Relaxed surfaces of Pt2Ge (P-62m)

Miller indices refer to the conventional cell with roughly a = 6.7 Å, c = 3.5 Å. A slab's termination, or an adsorbate's site, needn't be the most stable one. Unless it was free, the lattice is the bulk crystal's, which may come from another functional.

A (11-21) slab (30 Ge and 60 Pt atoms), relaxed in r2SCAN with the first 32 atoms held:
90
Lattice="7.607 0 0 2.6168 14.9873 0 0 0 26.437" pbc="T T F"
Ge 4.635 3.536 11.997
Ge 5.944 11.029 11.997
Pt 2.964 5.524 12.156
Pt 4.272 13.018 12.156
Pt 4.627 0.987 12.528
Pt 7.147 3.105 12.528
Pt 5.935 8.481 12.528
Pt 8.455 10.599 12.528
Pt 7.423 0.219 12.591
Pt 8.731 7.713 12.591
Pt 2.386 2.787 12.921
Pt 5.76 5.622 12.921
Pt 3.695 10.281 12.921
Pt 7.068 13.116 12.921
Ge 2.495 0.048 13.218
Ge 8.439 5.044 13.218
Ge 3.804 7.542 13.218
Ge 9.747 12.538 13.218
Ge 6.299 1.557 14.44
Ge 7.607 9.05 14.44
Pt 4.627 3.545 14.6
Pt 5.935 11.039 14.6
Pt 1.203 1.126 14.971
Pt 2.788 5.734 15.035
Pt 7.599 6.502 14.971
Pt 2.512 8.62 14.971
Pt 4.096 13.227 15.035
Pt 8.907 13.996 14.971
Pt 4.05 0.808 15.365
Pt 7.423 3.643 15.365
Pt 5.358 8.302 15.365
Pt 8.731 11.137 15.365
Ge 7.448 0.646 7.222
Pt 5.971 2.627 7.473
Pt 7.19 10.024 7.564
Ge 7.645 12.391 7.577
Pt 2.419 13.138 7.63
Ge 6.44 5.015 7.749
Pt 5.075 12.045 7.702
Pt 1.18 2.691 7.828
Pt 3.489 7.385 7.79
Ge 4.71 9.539 7.819
Pt 2.334 10.465 7.812
Pt 4.817 14.895 7.761
Pt 3.902 4.518 7.942
Pt 1.25 5.401 7.918
Ge 3.616 1.957 7.968
Pt 7.706 14.862 8.096
Pt 6.146 7.457 8.279
Pt 8.706 8.039 8.835
Ge 4.14 13.258 9.605
Ge 2.954 5.978 9.708
Pt 7.519 0.218 9.82
Pt 6.744 12.626 9.926
Pt 5.524 2.215 10.136
Pt 2.838 3.021 10.137
Pt 5.527 5.273 10.094
Pt 4.204 10.666 10.064
Ge 8.034 2.583 10.226
Pt 6.833 9.703 10.166
Ge 9.342 10.057 10.189
Pt 8.288 5.062 10.635
Pt 9.494 12.528 10.63
Pt 2.604 0.289 10.676
Ge 7.003 7.206 10.681
Ge 7.895 14.606 10.662
Pt 3.26 8.173 10.857
Ge 2.34 3.228 15.422
Ge 3.693 10.684 15.455
Ge 5.36 5.649 15.595
Ge 6.654 13.167 15.607
Pt 6.232 1.276 17.081
Pt 7.517 8.709 17.111
Ge 2.94 14.358 17.149
Ge 1.644 6.806 17.199
Pt 2.081 4.318 17.532
Pt 4.187 6.54 17.511
Pt 3.159 11.845 17.505
Pt 4.814 3.801 17.624
Pt 6.972 5.751 17.59
Pt 8.276 13.243 17.589
Pt 5.611 14.155 17.6
Pt 6.02 11.195 17.671
Pt 1.384 1.515 17.833
Ge 3.822 1.536 17.79
Ge 5.109 8.865 17.819
Pt 2.666 8.993 17.802
Ge 7.318 3.355 17.977
Ge 8.513 10.825 17.988
Ge 4.788 12.566 19.286
